Relaxed structures from a DFT study of Al in place of Hf paired with a vacancy of O at the 180° domain wall on (010) in polar orthorhombic (Pca21) HfO2

They can include metastable forms and reference structures, such as a clean host or a free molecule. Learned potentials proposed many of the starting structures, and made any amorphous part.

The defect with the wall at one place (AlHf55O111, charge +1), relaxed in r2SCAN+rVV10:
167
Lattice="5.0433 5.2312 0 -5.0433 5.2312 0 0.0001 0.0002 35.0619" pbc="T T T"
O -1.258 1.349 0.223
O -3.782 6.464 0.227
O 1.261 6.463 0.228
O -1.259 6.579 0.225
Hf 0.036 2.783 1.156
Hf -2.486 5.037 1.16
Hf 2.558 5.037 1.16
Hf 0.037 8.014 1.156
O -3.135 3.27 2.106
O 1.908 3.27 2.107
O -0.611 4.557 2.107
O -0.61 9.789 2.107
O -0.609 1.943 2.884
O -3.127 5.891 2.886
O 1.916 5.891 2.886
O -0.609 7.174 2.884
Hf 0.047 0.174 3.838
Hf 0.047 5.405 3.838
Hf -2.474 7.667 3.841
Hf 2.569 7.667 3.842
O -1.22 3.858 4.786
O -3.74 3.99 4.786
O 1.304 3.99 4.786
O -1.219 9.089 4.787
O 1.304 1.377 5.217
O -1.216 6.474 5.218
O 3.827 6.474 5.218
O 1.304 6.608 5.217
Hf 0.045 2.797 6.155
Hf -2.477 5.061 6.158
Hf 2.566 5.061 6.158
Hf 0.045 8.028 6.155
O -3.137 3.293 7.12
O 1.906 3.294 7.12
O -0.612 4.572 7.118
O -0.612 9.803 7.119
O -0.62 1.966 7.897
O -3.139 5.906 7.897
O 1.905 5.906 7.897
O -0.62 7.197 7.896
Hf 0.027 0.198 8.837
Hf 0.027 5.429 8.837
Hf -2.495 7.681 8.841
Hf 2.55 7.682 8.84
O 1.253 3.886 9.781
O -1.271 4.002 9.776
O 3.772 4 9.777
O 1.252 9.118 9.779
O 1.278 1.39 10.233
O -1.241 6.5 10.235
O 3.802 6.497 10.235
O 1.279 6.621 10.23
Hf -0.025 2.818 11.139
Hf -2.544 5.077 11.141
Hf 2.498 5.077 11.138
Hf -0.021 8.052 11.135
O -1.895 3.312 12.116
O 3.163 3.324 12.128
O -4.413 4.588 12.124
O 0.631 4.585 12.121
O 0.598 1.979 12.89
O -1.917 5.933 12.885
O 3.121 5.927 12.892
O 0.607 7.211 12.883
Hf -0.075 0.2 13.819
Hf -0.06 5.444 13.815
Hf -2.586 7.71 13.819
Hf 2.454 7.705 13.819
O 1.22 3.886 14.814
O -1.314 4.04 14.791
O 1.202 9.106 14.816
O 3.72 4.048 14.854
O 1.186 1.251 15.201
O -1.342 1.433 15.23
O 1.189 6.484 15.213
O -1.333 6.684 15.212
Hf -0.055 2.821 16.125
Hf -2.579 5.11 16.131
Hf 2.458 5.122 16.179
Hf -0.048 8.054 16.167
O -1.807 3.4 17.177
O -4.322 4.538 17.231
O 0.691 4.525 17.193
O 3.287 3.453 17.319
O 0.579 1.902 17.822
O -1.876 6.003 17.802
O 0.671 7.185 17.837
O 3.115 5.971 17.929
Hf 2.324 2.462 18.783
Hf -0.129 5.436 18.804
Hf 4.87 5.353 18.848
Hf 2.441 7.812 18.802
O 1.2 3.863 19.875
O 1.204 9.041 19.934
O -1.355 4.23 19.956
O -3.901 6.347 20.055
O 1.139 6.448 20.136
O -1.38 6.865 20.13
O -1.357 1.662 20.206
O 3.79 4.222 20.393
Hf 0.036 2.826 21.21
Hf 0.061 7.923 21.211
Hf -2.665 5.281 21.331
Hf 2.472 5.46 21.331
O 1.382 1.759 22.351
O 0.816 9.591 22.441
O -1.417 3.684 22.467
O 1.233 4.302 22.477
O -1.23 6.447 22.634
O 1.327 6.951 22.551
O 3.777 6.097 22.809
Hf -0.018 5.249 23.824
Al -0.054 10.399 23.829
Hf 2.659 7.67 23.922
Hf -2.627 7.578 23.958
O 3.802 3.987 24.615
O -3.881 6.157 24.84
O -1.254 4.056 24.944
O 1.226 3.607 24.985
O 1.329 8.792 24.982
O 1.202 6.258 25.088
O -1.372 6.562 25.24
O 3.708 6.61 25.341
Hf -2.648 5.023 26.229
Hf 2.517 5.01 26.209
Hf -0.038 7.904 26.209
Hf -0.122 2.756 26.326
O -1.833 8.508 27.136
O 0.706 4.503 27.234
O 0.594 9.727 27.165
O -1.856 3.332 27.271
O 0.767 1.808 27.825
O -1.825 5.902 27.888
O 3.205 5.901 27.905
O 0.713 7.096 27.871
Hf -0.03 0.114 28.908
Hf -0.029 5.354 28.907
Hf -2.524 7.639 28.888
Hf 2.489 7.627 28.939
O 1.226 3.788 29.846
O 3.744 3.964 29.837
O 1.219 9.035 29.842
O -1.295 3.973 29.867
O -3.804 6.433 30.234
O -1.277 1.341 30.266
O 1.231 6.425 30.263
O -1.286 6.59 30.258
Hf -0.031 2.76 31.236
Hf -2.558 5.033 31.237
Hf 2.486 5.016 31.239
Hf -0.037 7.989 31.241
O -1.898 3.255 32.178
O 0.631 4.535 32.179
O -1.89 8.486 32.179
O 0.622 9.773 32.169
O 0.652 1.917 32.945
O -1.875 5.878 32.945
O 3.163 5.875 32.946
O 0.645 7.153 32.95
Hf -0.01 0.158 33.916
Hf -0.008 5.388 33.919
Hf -2.53 7.645 33.923
Hf 2.513 7.646 33.919
O -1.232 3.846 34.834
O -3.753 3.966 34.829
O 1.291 3.965 34.832
O -1.232 9.076 34.835

The defect with the wall at one place (AlHf55O111, charge +1), relaxed in r2SCAN+rVV10:
167
Lattice="5.0433 5.2312 0 -5.0433 5.2312 0 0.0001 0.0002 35.0619" pbc="T T T"
O -1.2 1.403 0.225
O -3.725 6.512 0.232
O 1.319 6.511 0.231
O -1.2 6.635 0.227
Hf 0.101 2.834 1.131
Hf -2.42 5.091 1.139
Hf 2.624 5.092 1.136
Hf 0.104 8.067 1.133
O -3.071 3.332 2.116
O 1.963 3.338 2.123
O -0.548 4.606 2.118
O -0.551 9.835 2.123
O -0.522 2.001 2.883
O -3.039 5.95 2.889
O 2 5.951 2.886
O -0.522 7.229 2.886
Hf 0.146 0.229 3.819
Hf -2.371 2.497 3.821
Hf 0.153 5.459 3.81
Hf -2.376 7.73 3.817
O -1.121 3.91 4.81
O -3.647 4.06 4.804
O 1.412 4.071 4.827
O -1.129 9.132 4.816
O -1.108 1.276 5.205
O -1.097 6.52 5.213
O -3.621 6.698 5.224
O 1.42 6.689 5.225
Hf -2.359 5.14 6.141
Hf 0.133 8.067 6.138
Hf 0.148 2.87 6.158
Hf 2.66 5.138 6.159
O -3.142 3.434 7.17
O -0.565 4.617 7.195
O -0.603 9.787 7.185
O 1.907 3.434 7.285
O -0.566 1.978 7.798
O -3.031 6.032 7.853
O 1.987 5.989 7.892
O -0.501 7.215 7.909
Hf -4.801 5.458 8.743
Hf -2.387 2.552 8.781
Hf 0.231 5.445 8.902
Hf -2.269 7.765 8.869
O -1.103 3.873 9.786
O -3.611 4.182 9.89
O -1.038 1.266 10.022
O -1.087 9.131 9.962
O 1.47 1.574 10.218
O -1.07 6.436 10.225
O 1.465 6.835 10.207
O 1.444 4.181 10.278
Hf 0.002 2.783 11.071
Hf -2.427 5.186 11.275
Hf 2.909 5.387 11.292
Hf 0.123 8.052 11.282
O -0.682 4.405 12.246
O -3.233 3.463 12.27
O -1.093 1.799 12.441
O -0.73 9.682 12.484
O 1.656 5.915 12.782
O -3.517 6.174 12.8
O -0.878 7.001 12.785
Hf 2.57 7.604 13.842
Al -4.838 5.295 13.894
Hf 0.057 5.292 13.881
Hf -2.403 7.499 14.09
O 1.345 3.862 14.643
O -3.796 4.015 14.79
O -1.215 3.675 14.851
O 3.959 6.235 14.937
O -1.235 8.829 15.022
O -1.178 6.294 15.233
O 1.371 6.53 15.228
O -3.681 6.488 15.326
Hf 0.083 2.681 16.204
Hf -2.485 4.944 16.247
Hf 2.693 4.99 16.176
Hf 0.119 7.93 16.246
O 1.883 3.255 17.135
O -0.599 4.458 17.155
O 1.921 8.452 17.173
O -0.582 9.716 17.205
O -0.667 1.813 17.828
O -3.129 5.852 17.927
O 1.909 5.851 17.872
O -0.636 7.081 17.892
Hf 0.08 0.102 18.921
Hf 0.079 5.325 18.871
Hf -2.45 7.622 18.883
Hf 2.594 7.589 18.909
O -1.172 3.776 19.819
O -3.695 3.933 19.829
O 1.349 3.942 19.826
O -1.178 9.014 19.838
O -1.187 6.409 20.239
O 3.858 6.414 20.241
O 1.333 6.544 20.247
O -3.71 6.565 20.252
Hf 0.087 2.747 21.222
Hf -2.431 5.006 21.219
Hf 2.605 4.999 21.227
Hf 0.085 7.964 21.218
O -3.093 3.233 22.159
O 1.944 3.24 22.166
O -0.57 4.524 22.157
O -0.568 9.752 22.157
O -0.589 1.905 22.932
O -3.104 5.86 22.93
O 1.937 5.86 22.935
O -0.59 7.137 22.935
Hf 0.069 0.144 23.899
Hf 0.068 5.377 23.904
Hf -2.454 7.632 23.909
Hf 2.59 7.634 23.905
O 1.294 3.835 24.824
O -1.23 3.955 24.817
O 3.813 3.954 24.817
O 1.294 9.067 24.822
O -1.2 6.455 25.278
O 3.844 6.455 25.276
O -3.724 6.569 25.271
O 1.319 6.569 25.272
Hf 0.026 2.774 26.205
Hf -2.495 5.03 26.212
Hf 2.549 5.031 26.211
Hf 0.027 8.007 26.206
O -1.842 3.266 27.159
O -4.368 4.552 27.158
O 0.675 4.552 27.158
O -1.842 8.497 27.159
O 0.678 1.94 27.934
O -1.85 5.888 27.937
O 3.194 5.889 27.937
O 0.677 7.171 27.935
Hf 0.021 0.173 28.89
Hf 0.021 5.404 28.889
Hf -2.502 7.666 28.894
Hf 2.541 7.666 28.895
O 1.289 3.859 29.841
O -1.235 3.992 29.84
O 3.808 3.992 29.84
O 1.289 9.09 29.841
O -1.234 1.38 30.27
O -3.759 6.475 30.271
O 1.285 6.475 30.271
O -1.234 6.611 30.27
Hf 0.026 2.801 31.209
Hf -2.494 5.066 31.213
Hf 2.549 5.066 31.213
Hf 0.026 8.032 31.208
O -1.831 3.301 32.176
O -4.357 4.577 32.174
O 0.686 4.577 32.175
O -1.83 8.533 32.177
O 0.698 1.973 32.952
O -1.829 5.915 32.953
O 3.214 5.915 32.952
O 0.697 7.204 32.952
Hf 0.05 0.208 33.892
Hf 0.049 5.439 33.892
Hf -2.472 7.692 33.898
Hf 2.57 7.692 33.898
O -1.176 3.899 34.839
O -3.695 4.014 34.834
O 1.35 4.013 34.834
O -1.175 9.13 34.841

The defect with the wall at one place (AlHf55O111, charge +1), relaxed in r2SCAN+rVV10:
167
Lattice="5.0433 5.2312 0 -5.0433 5.2312 0 0.0001 0.0002 35.0619" pbc="T T T"
O -1.279 1.37 0.226
O -3.802 6.481 0.228
O 1.242 6.481 0.228
O -1.279 6.601 0.226
Hf 0.017 2.799 1.142
Hf -2.505 5.056 1.144
Hf 2.538 5.056 1.144
Hf 0.016 8.03 1.142
O -3.161 3.292 2.115
O 1.883 3.291 2.114
O -0.637 4.57 2.114
O -0.636 9.801 2.114
O -0.628 1.962 2.891
O -3.147 5.904 2.892
O 1.896 5.904 2.892
O -0.628 7.193 2.891
Hf 0.027 0.19 3.827
Hf 0.027 5.421 3.826
Hf -2.494 7.681 3.829
Hf 2.55 7.681 3.829
O -1.248 3.872 4.799
O -3.768 4.005 4.8
O 1.274 4.003 4.797
O -1.247 9.104 4.799
O 1.287 1.393 5.227
O -1.234 6.485 5.227
O 3.81 6.484 5.229
O 1.287 6.625 5.226
Hf 0.018 2.807 6.15
Hf 2.538 5.075 6.149
Hf 0.019 8.038 6.148
Hf -2.503 5.076 6.152
O -3.171 3.312 7.138
O 1.873 3.31 7.133
O -0.643 4.579 7.134
O 4.392 4.573 7.141
O -0.646 1.976 7.913
O -3.169 5.914 7.912
O 1.879 5.915 7.908
O -0.646 7.209 7.91
Hf -0.006 0.205 8.836
Hf 0.003 5.44 8.836
Hf -2.519 7.692 8.832
Hf 2.521 7.691 8.838
O 1.232 3.895 9.8
O -1.295 4.007 9.788
O 3.736 4.008 9.818
O 1.222 9.131 9.804
O 1.254 1.401 10.244
O 1.255 6.633 10.244
O -1.268 6.512 10.254
O 3.774 6.504 10.261
Hf -0.046 2.821 11.133
Hf -2.581 5.095 11.129
Hf -0.052 8.061 11.15
Hf 2.464 5.088 11.155
O -1.886 3.343 12.132
O 0.599 4.577 12.134
O 3.163 3.365 12.23
O 0.62 9.815 12.175
O 0.553 1.949 12.909
O -1.978 5.95 12.888
O 3.074 5.921 12.934
O 0.583 7.205 12.87
Hf -0.167 5.429 13.791
Hf 2.424 7.765 13.79
Hf -0.142 0.204 13.853
Hf 2.374 2.478 13.86
O 1.125 3.882 14.817
O 1.146 9.092 14.845
O -1.395 4.113 14.879
O 1.111 6.513 15.139
O 1.122 1.223 15.248
O -1.399 1.52 15.186
O 3.65 4.058 15.162
O -1.386 6.741 15.223
Hf 2.315 5.271 16.123
Hf -0.086 2.779 16.244
Hf 0.025 7.995 16.168
Hf -2.661 5.117 16.272
O -1.839 3.405 17.228
O 0.855 4.362 17.269
O 0.575 9.689 17.299
O -1.72 6.199 17.747
O 3.224 5.851 17.773
O 0.835 7.024 17.754
O 0.637 1.766 17.925
Al 4.734 5.39 18.65
Hf 0.04 5.388 18.908
Hf 2.556 7.66 18.913
Hf -2.664 7.535 19.072
O -1.228 9.176 19.592
O 1.251 3.834 19.844
O -1.235 3.984 19.797
O 1.335 8.959 19.896
O -1.158 1.275 20.102
O 1.31 6.403 20.19
O -1.212 6.532 20.224
O -3.705 6.515 20.394
Hf -0.002 2.752 21.237
Hf -2.537 4.987 21.209
Hf 2.598 5.017 21.156
Hf 0.028 8 21.173
O -1.834 8.487 22.076
O -1.828 3.24 22.154
O 0.722 4.518 22.159
O 0.664 9.75 22.168
O 0.67 1.921 22.938
O -1.844 5.881 22.893
O 3.233 5.894 22.853
O 0.701 7.126 22.862
Hf 0.01 0.147 23.893
Hf 0.007 5.37 23.863
Hf 2.522 7.636 23.889
Hf -2.516 7.65 23.866
O 1.263 3.819 24.829
O -1.262 3.971 24.817
O 3.774 3.973 24.803
O 1.26 9.046 24.825
O -1.258 1.35 25.237
O -3.766 6.443 25.244
O 1.265 6.433 25.222
O -1.254 6.595 25.228
Hf 0 2.767 26.203
Hf -2.518 5.036 26.205
Hf 2.516 5.03 26.208
Hf -0.005 7.995 26.204
O -1.843 3.276 27.171
O -4.37 4.532 27.168
O 0.674 4.529 27.173
O -1.842 8.509 27.17
O 0.676 1.913 27.908
O -1.845 5.902 27.905
O 3.194 5.899 27.908
O 0.68 7.141 27.901
Hf -0.012 0.156 28.886
Hf -0.011 5.388 28.89
Hf -2.535 7.66 28.89
Hf 2.511 7.66 28.889
O 1.244 3.836 29.841
O -1.279 3.987 29.84
O 3.764 3.986 29.84
O 1.244 9.067 29.839
O -1.277 1.367 30.26
O -3.8 6.456 30.259
O 1.243 6.457 30.259
O -1.278 6.599 30.259
Hf -0.025 2.782 31.213
Hf -2.546 5.046 31.215
Hf 2.498 5.047 31.215
Hf -0.025 8.014 31.212
O -1.889 3.277 32.174
O 3.155 3.277 32.174
O 0.63 4.557 32.173
O 0.631 9.788 32.173
O 0.634 1.945 32.947
O -1.89 5.894 32.948
O 3.154 5.894 32.948
O 0.634 7.176 32.947
Hf -0.022 0.178 33.897
Hf -0.022 5.409 33.897
Hf -2.543 7.666 33.899
Hf 2.5 7.666 33.9
O -1.252 3.869 34.837
O -3.772 3.981 34.835
O 1.271 3.981 34.835
O -1.252 9.1 34.837

The defect with the wall at one place (AlHf55O111, charge +1), relaxed in r2SCAN+rVV10:
167
Lattice="5.0433 5.2312 0 -5.0433 5.2312 0 0.0001 0.0002 35.0619" pbc="T T T"
O -1.284 1.373 0.225
O -3.807 6.484 0.228
O 1.236 6.484 0.228
O -1.284 6.604 0.225
Hf 0.012 2.803 1.139
Hf -2.51 5.061 1.142
Hf 2.533 5.06 1.143
Hf 0.012 8.034 1.14
O -3.168 3.298 2.116
O 1.876 3.297 2.115
O -0.643 4.573 2.115
O 4.4 4.573 2.115
O -0.633 1.966 2.888
O -3.151 5.91 2.89
O 1.892 5.909 2.89
O -0.632 7.197 2.888
Hf 0.025 0.194 3.824
Hf 0.024 5.425 3.824
Hf -2.496 7.687 3.827
Hf 2.547 7.687 3.826
O -1.251 3.873 4.802
O -3.771 4.015 4.804
O 1.272 4.013 4.802
O -1.25 9.105 4.803
O 1.285 1.406 5.222
O -1.236 6.484 5.223
O 3.808 6.482 5.224
O 1.285 6.638 5.222
Hf 0.012 2.81 6.15
Hf 2.532 5.085 6.149
Hf 0.014 8.042 6.147
Hf -2.509 5.085 6.153
O -3.202 3.336 7.161
O 1.842 3.334 7.157
O -0.673 4.57 7.152
O 4.359 4.563 7.162
O -0.667 1.969 7.894
O -3.184 5.943 7.891
O 1.859 5.94 7.889
O -0.664 7.201 7.891
Hf 0.011 0.205 8.831
Hf 0.016 5.437 8.829
Hf -2.5 7.71 8.832
Hf 2.533 7.703 8.839
O -1.267 3.887 9.819
O -3.791 4.039 9.829
O 1.263 4.037 9.825
O -1.255 9.113 9.856
O 1.286 1.424 10.235
O -1.236 6.494 10.241
O 1.278 6.657 10.243
O 3.809 6.484 10.252
Hf 0.019 2.824 11.146
Hf -2.52 5.107 11.149
Hf 2.522 5.092 11.183
Hf 0.001 8.045 11.173
O 1.846 3.328 12.173
O -3.206 3.357 12.152
O -0.702 4.579 12.16
O 4.319 4.547 12.274
O -0.637 1.986 12.896
O -3.198 5.95 12.937
O 1.854 5.953 12.909
O -0.684 7.227 12.932
Hf -0.039 5.43 13.834
Hf 2.574 7.749 13.798
Hf 0.038 0.234 13.869
Hf -2.519 7.716 13.888
O 1.185 3.925 14.788
O -1.316 4.014 14.846
O 1.205 9.155 14.824
O 3.648 3.893 15.219
O 3.796 6.508 15.198
O 1.283 6.689 15.174
O 1.288 1.421 15.299
O -1.226 6.492 15.274
Hf 2.362 5.241 16.099
Hf -0.043 2.782 16.245
Hf -2.576 5.097 16.243
Hf 0.097 8.018 16.189
O -1.883 3.33 17.171
O 0.792 4.41 17.221
O 0.579 9.736 17.272
O 3.156 5.8 17.809
O -1.782 6.141 17.804
O 0.76 7.064 17.828
O 0.577 1.798 17.968
Al 4.719 5.395 18.645
Hf 0.04 5.391 18.927
Hf 2.55 7.654 18.921
Hf -2.662 7.522 19.09
O -1.221 9.16 19.602
O 1.255 3.844 19.832
O -1.237 3.968 19.784
O 1.337 8.966 19.896
O -1.157 1.263 20.108
O 1.317 6.411 20.215
O -1.208 6.52 20.246
O -3.698 6.525 20.422
Hf -0.003 2.752 21.238
Hf -2.536 4.981 21.212
Hf 2.602 5.013 21.158
Hf 0.031 8.002 21.175
O -1.837 8.482 22.081
O -1.831 3.234 22.152
O 0.714 4.516 22.155
O 0.663 9.75 22.172
O 0.659 1.924 22.946
O -1.854 5.874 22.903
O 3.226 5.89 22.859
O 0.693 7.128 22.871
Hf 0.007 0.146 23.896
Hf 0.003 5.37 23.864
Hf -2.519 7.648 23.869
Hf 2.519 7.634 23.891
O 1.261 3.82 24.83
O -1.264 3.968 24.818
O 3.772 3.97 24.805
O 1.259 9.046 24.827
O -1.262 1.348 25.241
O -3.769 6.444 25.248
O 1.262 6.433 25.226
O -1.256 6.593 25.232
Hf -0.003 2.767 26.203
Hf -2.52 5.035 26.206
Hf 2.514 5.029 26.209
Hf -0.008 7.995 26.205
O -1.847 3.276 27.172
O 0.67 4.53 27.173
O -1.846 8.508 27.171
O 0.67 9.764 27.168
O 0.671 1.914 27.91
O -1.85 5.901 27.907
O 3.189 5.898 27.91
O 0.675 7.142 27.903
Hf -0.016 0.157 28.885
Hf -0.015 5.388 28.889
Hf -2.539 7.661 28.89
Hf 2.507 7.661 28.889
O 1.241 3.838 29.841
O -1.282 3.987 29.84
O 3.761 3.987 29.84
O 1.241 9.068 29.839
O -1.281 1.368 30.261
O -3.804 6.458 30.26
O 1.239 6.458 30.26
O -1.282 6.6 30.26
Hf -0.029 2.784 31.211
Hf -2.55 5.048 31.214
Hf 2.494 5.049 31.214
Hf -0.028 8.016 31.211
O -1.893 3.279 32.174
O 3.15 3.279 32.174
O 0.626 4.56 32.172
O 0.626 9.79 32.172
O 0.629 1.948 32.948
O -1.895 5.896 32.948
O 3.148 5.896 32.948
O 0.629 7.179 32.947
Hf -0.026 0.181 33.895
Hf -0.026 5.412 33.895
Hf -2.548 7.669 33.898
Hf 2.495 7.669 33.898
O -1.257 3.872 34.837
O -3.777 3.984 34.834
O 1.266 3.984 34.834
O -1.257 9.103 34.837

The defect with the wall at one place (AlHf55O111, charge +1), relaxed in r2SCAN+rVV10:
167
Lattice="5.0433 5.2312 0 -5.0433 5.2312 0 0.0001 0.0002 35.0619" pbc="T T T"
O -1.202 1.356 0.217
O -3.729 6.469 0.225
O 1.314 6.469 0.225
O -1.202 6.588 0.217
Hf 0.098 2.795 1.141
Hf -2.424 5.048 1.15
Hf 2.619 5.048 1.15
Hf 0.098 8.026 1.141
O -3.073 3.289 2.106
O 1.971 3.289 2.106
O -0.543 4.573 2.104
O -0.544 9.804 2.104
O -0.531 1.962 2.876
O -3.045 5.916 2.88
O 1.997 5.916 2.879
O -0.532 7.193 2.877
Hf 0.138 0.197 3.823
Hf 0.138 5.429 3.824
Hf -2.381 7.696 3.832
Hf 2.661 7.696 3.831
O -1.124 3.884 4.79
O -3.642 4.029 4.79
O 1.403 4.029 4.79
O -1.124 9.114 4.793
O -1.115 1.267 5.208
O -1.114 6.5 5.212
O -3.64 6.649 5.21
O 1.404 6.648 5.209
Hf 0.145 2.831 6.145
Hf 0.149 8.063 6.148
Hf -2.377 5.103 6.156
Hf 2.667 5.102 6.152
O -3.057 3.353 7.144
O -0.531 4.596 7.145
O -0.537 9.824 7.148
O 1.975 3.361 7.151
O -0.519 1.989 7.867
O -3.029 5.975 7.875
O 2.007 5.978 7.875
O -0.513 7.222 7.877
Hf 0.175 0.236 8.831
Hf -2.34 2.509 8.835
Hf 0.185 5.468 8.821
Hf -2.342 7.751 8.833
O -1.077 3.913 9.817
O -3.61 4.076 9.816
O 1.453 4.1 9.839
O -1.094 9.145 9.831
O -1.073 1.286 10.206
O -1.058 6.535 10.222
O -3.591 6.72 10.212
O 1.457 6.705 10.238
Hf -2.314 5.15 11.148
Hf 0.187 2.889 11.165
Hf 2.694 5.168 11.188
Hf 0.177 8.089 11.158
O -3.087 3.436 12.182
O -0.507 4.644 12.215
O -0.573 9.804 12.193
O 1.944 3.456 12.271
O -0.567 2.003 12.792
O -2.983 6.054 12.807
O -0.447 7.241 12.935
O 2.03 6.002 12.956
Hf 0.272 0.297 13.742
Hf -2.336 2.594 13.826
Hf 0.259 5.476 13.941
Hf -2.221 7.831 13.853
O -1.072 3.944 14.83
O -3.589 4.202 14.874
O 1.453 1.608 15.001
O -1.064 9.214 14.988
O -0.978 1.337 15.079
O 1.48 4.227 15.29
O -1.025 6.551 15.281
O 1.522 6.888 15.311
Hf 0.137 2.762 16.188
Hf -2.358 5.224 16.179
Hf 2.916 5.449 16.302
Hf 0.161 8.17 16.311
O -0.636 4.525 17.217
O -3.199 3.642 17.32
O -3.295 6.913 17.369
O -1.137 1.92 17.501
O 4.412 4.599 17.488
O 1.754 5.805 17.929
O -0.638 7.152 17.974
Hf -0.009 5.336 18.916
Hf 2.461 7.606 18.868
Hf -2.466 7.556 19.041
Al -0.132 10.319 19.204
O 1.179 3.694 19.738
O -1.355 3.882 19.802
O 1.105 8.988 19.829
O 3.701 3.903 19.921
O -3.86 6.294 20.01
O 3.773 6.362 20.111
O -1.331 6.377 20.294
O 1.225 6.488 20.308
Hf -0.098 2.627 21.148
Hf -2.616 4.905 21.215
Hf 2.429 4.971 21.234
Hf -0.063 7.912 21.259
O -1.929 3.129 22.115
O 0.565 4.431 22.102
O -1.957 8.393 22.157
O 0.604 9.658 22.185
O 0.637 1.792 22.824
O -1.919 5.773 22.907
O 3.149 5.806 22.89
O 0.609 7.048 22.939
Hf -0.052 0.069 23.91
Hf -0.059 5.28 23.881
Hf -2.579 7.555 23.892
Hf 2.462 7.571 23.909
O 1.198 3.737 24.808
O -1.325 3.891 24.819
O 3.722 3.899 24.82
O 1.205 8.977 24.835
O -3.831 6.367 25.231
O 1.224 6.355 25.243
O -1.298 6.507 25.238
O 3.744 6.52 25.234
Hf -0.044 2.7 26.222
Hf -2.564 4.97 26.229
Hf 2.48 4.967 26.226
Hf -0.047 7.921 26.218
O -1.873 3.217 27.173
O 0.642 4.465 27.169
O -1.878 8.44 27.17
O 0.639 9.698 27.172
O 0.67 1.853 27.904
O -1.859 5.84 27.91
O 3.185 5.843 27.904
O 0.668 7.085 27.907
Hf -0.01 0.105 28.901
Hf -0.01 5.337 28.902
Hf -2.534 7.606 28.909
Hf 2.508 7.607 28.908
O 1.251 3.791 29.837
O -1.274 3.939 29.837
O 3.769 3.939 29.836
O 1.252 9.022 29.839
O -1.261 1.324 30.257
O -3.786 6.411 30.259
O 1.257 6.411 30.259
O -1.26 6.554 30.259
Hf -0.005 2.743 31.223
Hf -2.524 5.01 31.231
Hf 2.519 5.01 31.231
Hf -0.004 7.975 31.223
O -1.855 3.245 32.172
O 0.659 4.524 32.168
O -1.855 8.476 32.171
O 0.659 9.755 32.169
O 0.689 1.918 32.942
O -1.84 5.867 32.944
O 3.204 5.867 32.944
O 0.689 7.149 32.942
Hf 0.04 0.159 33.905
Hf 0.04 5.39 33.905
Hf -2.482 7.644 33.913
Hf 2.562 7.644 33.913
O -1.18 3.85 34.831
O -3.697 3.971 34.824
O 1.346 3.971 34.823
O -1.18 9.081 34.831
